Relaxed structures: amorphous Fe55B20Co13Si12

A learned potential made each cell by melting and quenching, and DFT then relaxed it at 0 K.

A cell of the glass, with its volume free (B19Co13Fe54Si12), relaxed in r2SCAN:
98
Lattice="10.05 0 0 0 10.05 0 0 0 10.05" pbc="T T T"
B 8.091 5.712 0.015
Co 4.306 3.493 0.249
Co 1.938 4.541 0.165
B 7.231 9.279 0.372
Fe 1.732 10.017 0.368
Co 9.032 0.195 0.579
Fe 8.255 7.611 0.72
Fe 3.794 8.673 0.867
Fe 2.553 2.189 1.048
Fe 4.036 5.835 1.139
Fe 5.897 0.475 1.163
Fe 0.087 6.044 1.236
Co 5.878 7.541 1.211
B 3.78 0.559 1.316
Fe 7.61 2.409 1.264
Co 1.892 7.63 1.781
B 3.17 4 1.922
Si 5.705 4.116 1.93
Fe 8.007 4.748 1.908
Co 0.664 3.747 2.037
Si 0.472 1.418 2.057
Fe 0.023 8.926 2.288
Fe 4.478 2.097 2.53
Co 2.318 0.167 2.608
Fe 7.181 8.941 2.627
Si 8.487 6.949 2.829
Si 4.057 7.292 2.905
Fe 8.451 0.848 2.982
B 9.069 2.929 3.004
Fe 2.097 5.582 2.972
B 6.355 1.061 3.103
Fe 4.694 9.704 3.209
Fe 6.295 6.084 3.26
Fe 2.453 2.974 3.664
Fe 6.963 3.038 3.706
Fe 9.358 5.026 3.829
Fe 4.417 4.486 3.861
B 8.858 9.002 4.05
B 0.446 3.316 4.133
Fe 0.361 7.322 4.116
Fe 2.444 8.407 4.269
Co 0.494 0.105 4.369
Si 2.876 0.832 4.634
Si 5.7 7.959 4.653
Fe 5.131 1.716 4.825
Fe 7.019 0.03 4.86
Fe 9.002 2.021 4.956
Fe 7.863 7.38 5
Fe 3.748 6.477 5.144
Co 1.533 4.852 5.196
Fe 7.279 5.025 5.243
B 5.643 3.61 5.343
B 1.644 6.888 5.693
Fe 4.231 9.287 5.738
Si 3.459 3.717 5.914
Fe 1.348 2.382 5.967
Si 9.47 3.997 6.003
Fe 9.335 8.839 6.16
B 0.003 0.838 6.328
Fe 9.807 6.22 6.262
Fe 7.193 2.798 6.418
Fe 1.735 9.782 6.433
B 2.798 7.913 6.469
B 6.634 6.546 6.62
Fe 5.276 5.07 6.691
Fe 3.623 1.449 6.834
Fe 6.628 8.627 6.865
Si 8.095 0.541 6.989
Fe 5.862 0.959 7.039
B 8.219 7.136 7.205
Fe 2.586 5.832 7.314
Fe 4.644 7.34 7.395
Co 0.931 7.751 7.618
B 4.709 9.58 7.619
Fe 9.266 2.461 7.696
Fe 7.927 4.838 7.779
Fe 0.696 4.478 7.991
Fe 5.413 3.105 8.056
Fe 2.856 3.359 8.28
Fe 0.072 0.136 8.385
Si 2.096 1.165 8.418
Fe 2.997 8.888 8.43
Fe 8.298 8.704 8.621
Co 9.415 6.436 8.818
Fe 6.659 6.71 8.787
B 7.508 2.968 8.921
Si 4.344 5.293 8.884
Co 7.198 0.963 9.114
Fe 5.659 8.936 9.188
Fe 4.345 0.993 9.384
B 8.828 1.932 9.619
Fe 2.3 6.772 9.581
B 4.501 7.278 9.555
Fe 0.71 2.338 9.776
Co 9.174 4.023 9.85
Fe 6.52 4.475 9.873
Si 0.316 8.24 9.925
B 5.95 2.342 9.956

A cell of the glass, with its volume free (B21Co13Fe56Si12), relaxed in r2SCAN:
102
Lattice="10.1715 0 0 0 10.1715 0 0 0 10.1715" pbc="T T T"
Fe 2.126 4.229 0.007
B 4.474 8.966 0.243
Fe 6.439 9.331 0.153
Fe 0.138 2.603 0.339
Fe 4.026 0.788 0.373
Fe 6.577 6.531 0.393
Fe 8.729 0.608 0.55
Fe 8.475 5.033 0.844
Fe 8.542 8.121 0.797
Co 4.3 7.192 1.002
Co 7.604 2.751 1.212
Fe 4.478 2.981 1.194
Fe 0.397 6.471 1.207
Fe 0.662 8.874 1.242
Si 6.079 1.091 1.465
B 0.524 0.776 1.557
Fe 2.937 9.145 1.715
Si 3.322 5.076 1.755
B 2.303 7.1 1.753
Fe 2.095 2.489 1.884
B 7.449 9.715 1.951
Si 0.183 4.254 2.103
Fe 5.716 4.956 2.105
B 7.481 6.166 2.253
Co 5.297 9.179 2.349
B 5.888 7.091 2.517
B 7.819 1.285 2.617
B 9.558 7.849 2.624
Fe 9.732 2.112 2.712
Si 3.766 1.079 2.967
Co 7.577 8.058 2.991
Fe 9.308 9.902 3.103
Fe 7.895 4.022 3.173
Co 1.489 0.44 3.281
Co 9.276 6.008 3.306
Fe 3.888 6.838 3.276
Fe 1.774 5.401 3.426
Fe 6.003 2.309 3.511
Fe 1.231 7.803 3.455
Fe 3.848 3.855 3.721
B 5.937 4.268 4.086
Co 3.266 9.015 4.107
Fe 6.858 6.043 4.211
Fe 1.824 2.671 4.418
B 0.042 1.311 4.546
Fe 8.131 1.687 4.622
Fe 9.91 3.803 4.594
Si 7.384 9.613 4.592
Fe 5.195 0.198 4.728
Fe 5.532 7.96 4.653
B 4.283 2.083 4.857
Fe 9.149 7.908 4.975
Si 0.993 9.407 5.135
B 5.315 3.305 5.434
B 2.552 4.832 5.374
Fe 2.934 0.735 5.488
Fe 4.84 5.372 5.465
Fe 0.787 6.159 5.491
Fe 3.02 6.978 5.479
Fe 7.342 3.781 5.641
Si 8.674 5.68 5.614
B 1.31 3.702 6.229
Co 8.962 10.149 6.231
Co 10.001 2.129 6.363
Fe 3.443 3.283 6.446
B 4.864 7.359 6.502
B 1.816 1.943 6.562
Fe 6.668 6.484 6.727
Fe 6.368 9.005 6.717
Fe 3.757 9.06 6.742
Fe 5.343 1.464 6.778
B 10.159 8.577 6.75
Si 7.692 1.87 7.017
Co 9.708 4.317 7.121
B 8.446 8.473 7.172
Co 1.225 0.017 7.267
Si 1.804 7.678 7.462
Fe 5.936 3.918 7.552
Fe 1.799 5.209 7.614
Fe 4.071 5.772 7.635
Fe 9.668 6.772 7.56
Fe 3.162 1.175 8.104
Fe 1.289 2.82 8.325
Si 9.753 1.061 8.463
Fe 7.995 5.267 8.484
Si 5.047 10.013 8.531
Fe 7.628 10.132 8.493
B 6.018 5.859 8.627
Fe 7.54 7.627 8.741
Fe 5.001 7.679 8.724
Co 4.077 3.167 8.863
Fe 8.42 2.949 8.981
Fe 10.002 8.789 8.974
Fe 2.813 9 9.177
Fe 6.185 1.784 9.286
Co 0.076 4.926 9.373
Fe 2.283 6.664 9.717
B 9.23 6.683 9.653
Fe 1.41 0.572 9.908
Fe 4.398 5.243 9.871
B 2.599 2.252 9.977
Si 6.439 4.118 9.978

A cell of the glass, with its volume free (B19Co13Fe54Si12), relaxed in r2SCAN:
98
Lattice="10.0479 0 0 0 10.0479 0 0 0 10.0479" pbc="T T T"
B 9.489 4.498 0.145
Fe 0.596 1.289 0.211
Co 6.916 9.651 0.273
Fe 6.903 4.14 0.547
Fe 2.638 7.496 0.505
B 6.656 7.663 0.472
Fe 0.45 6.283 0.704
Si 2.824 2.552 0.807
Fe 2.827 5.015 0.791
Fe 0.518 8.855 0.849
B 4.863 5.325 0.88
B 4.843 7.104 0.914
B 8.887 10.045 0.957
Fe 2.584 0.098 1.381
Fe 8.712 2.288 1.399
Co 0.843 3.79 1.482
Fe 4.999 0.674 1.617
Co 8.285 8.099 1.603
B 3.903 8.483 1.781
B 6.561 2.287 1.906
Fe 4.912 3.484 1.863
Fe 8.816 5.113 2.049
Fe 6.468 6.05 2.157
Co 5.862 8.411 2.239
Fe 7.472 0.471 2.468
Si 0.958 1.809 2.659
Fe 3.962 6.408 2.685
Si 1.922 8.28 2.812
B 9.595 3.416 2.971
Fe 9.803 9.869 2.972
Co 3.26 1.849 3.078
Si 3.074 4.129 3.072
Fe 1.529 5.868 3.068
Fe 9.627 7.096 3.105
Fe 7.428 3.487 3.237
Fe 4.027 9.425 3.56
Fe 5.577 1.715 3.739
B 6.022 9.69 3.751
Fe 7.711 8.338 4.104
Fe 5.336 4.255 4.239
Co 7.3 5.808 4.24
Si 5.378 7.23 4.389
Fe 1.914 0.428 4.497
Co 9.227 2.141 4.491
Fe 1.271 3.552 4.453
Fe 9.286 4.776 4.473
Co 0.651 8.205 4.784
Co 7.406 0.46 4.941
B 4.02 0.919 4.864
B 7.163 2.39 4.97
Fe 3.284 5.472 5.042
B 9.009 6.864 5.068
Fe 2.985 7.903 5.101
Fe 3.401 2.865 5.272
Fe 9.619 0.039 5.59
Fe 0.883 5.992 5.632
B 5.958 5.502 5.799
Fe 5.457 9.263 5.837
Fe 7.341 4.021 6.128
Fe 5.482 1.947 6.156
Fe 7.164 7.116 6.186
Fe 1.141 1.897 6.394
B 8.885 5.76 6.472
Fe 9.771 3.797 6.691
Fe 4.688 6.802 6.671
Si 1.576 9.24 6.668
Fe 3.404 0.658 6.76
Si 2.075 4.395 6.842
Fe 8.262 1.792 6.852
Fe 4.652 4.302 6.901
Fe 9.519 7.845 6.879
Si 7.767 9.39 6.942
Fe 2.35 6.929 7.347
Si 4.084 8.719 7.763
Co 3.179 2.733 7.882
B 8.215 6.616 7.931
Fe 6.519 5.344 8.021
Fe 9.999 0.064 8.069
Fe 5.997 0.376 8.082
Si 6.264 2.951 8.098
B 10.032 2.129 8.193
Fe 0.056 5.678 8.248
Fe 6.331 7.839 8.35
B 1.692 1.361 8.366
Fe 8.517 3.486 8.795
Si 0.83 7.832 8.856
Co 2.303 9.528 8.932
Fe 4.131 6.275 8.957
Fe 1.188 3.657 9.097
Si 8.294 1.122 9.221
B 1.983 5.896 9.175
Fe 4.035 1.098 9.298
Fe 8.623 8.385 9.254
Co 4.528 3.83 9.459
B 6.03 6.121 9.921
Fe 8.076 6.115 9.886
Co 6.312 1.916 10.045
Fe 4.692 8.916 9.986

A cell of the glass, with its volume free (B21Co13Fe56Si12), relaxed in r2SCAN:
102
Lattice="10.1677 0 0 0 10.1677 0 0 0 10.1677" pbc="T T T"
Fe 4.295 0.658 0.146
Si 4.633 8.229 0.157
Fe 5.351 5.817 0.272
B 0.463 3.218 0.362
Fe 0.809 5.358 0.53
Fe 4.46 3.619 0.644
Co 1.808 7.598 0.926
Fe 2.331 2.051 1.017
Si 6.751 3.921 1.01
Si 7.735 1.454 1.148
Fe 9.626 7.277 1.22
Fe 0.041 1.229 1.375
Fe 6.855 7.569 1.445
Fe 8.561 9.423 1.507
Fe 2.603 9.737 1.506
Fe 9.032 3.545 1.635
Si 3.001 5.338 1.58
B 0.526 9.066 1.909
Co 3.934 7.443 2.13
Co 5.688 1.826 2.159
B 3.818 1.213 2.288
Co 7.716 5.529 2.31
B 9.778 5.487 2.263
Fe 5.32 9.616 2.25
Fe 1.23 3.812 2.353
Fe 3.742 3.371 2.826
Fe 5.342 5.534 2.765
Fe 1.506 7.672 3.254
B 1.574 9.68 3.284
Co 7.847 1.449 3.405
B 5.567 7.67 3.357
Fe 2.065 1.463 3.459
Fe 9.031 7.185 3.472
Si 10.018 2.255 3.551
Fe 7.332 9.011 3.601
Fe 9.809 10.043 3.598
Fe 6.567 3.61 3.672
Fe 3.149 5.552 3.84
B 6.984 6.799 3.759
Fe 9.229 4.322 3.868
Fe 3.724 10.03 4.043
B 6.023 0.605 4.144
Si 0.891 5.581 4.076
Si 3.706 7.68 4.431
Co 4.59 2.202 4.568
B 4.54 4.307 4.67
Fe 2.172 3.612 4.971
B 9.128 8.838 5.038
B 6.642 1.944 5.138
Co 5.468 6.222 5.145
Fe 5.564 8.893 5.187
Co 1.334 9.163 5.236
Fe 7.827 5.393 5.283
Fe 7.859 0.212 5.533
Fe 0.412 1.283 5.524
Fe 8.523 2.771 5.496
Fe 10.064 7.13 5.597
Si 2.803 1.19 5.81
Fe 2.224 6.575 5.834
Co 7.6 7.684 5.751
Fe 6.045 3.791 6.132
Fe 0.045 4.67 6.177
Fe 5.206 0.785 6.337
Fe 3.281 8.88 6.532
B 5.823 7.644 6.84
Fe 3.774 3.39 6.923
B 6.562 5.941 6.959
B 1.26 8.171 7.133
Si 1.382 2.811 7.231
B 0.627 6.339 7.312
Fe 9.51 8.929 7.268
Si 9.369 1.37 7.395
Fe 7.204 1.909 7.424
Si 8.177 4.136 7.403
Fe 1.319 0.156 7.561
Fe 2.221 5.039 7.622
Fe 4.476 6.245 7.587
Fe 7.146 9.287 7.579
Fe 8.63 6.488 7.68
B 5.308 2.291 7.802
B 2.426 7.099 7.844
Fe 3.427 1.114 8.146
Co 4.88 9.025 8.173
B 5.74 0.628 8.386
Fe 6.077 4.303 8.582
Fe 0.025 4.508 8.641
B 4.04 4.665 8.846
Fe 6.444 7.153 8.822
B 4.276 2.938 8.964
Fe 2.621 8.803 9.027
Co 0.508 7.161 9.062
Co 0.684 1.833 9.161
Fe 8.532 0.475 9.313
Fe 8.51 2.981 9.537
Si 8.437 8.188 9.503
Fe 2.311 3.715 9.561
Fe 3.094 6.337 9.65
B 2.092 0.513 9.716
Fe 6.155 2.082 9.753
Co 8.284 5.652 9.986
Fe 0.399 9.419 9.996
Fe 6.516 9.673 10.095
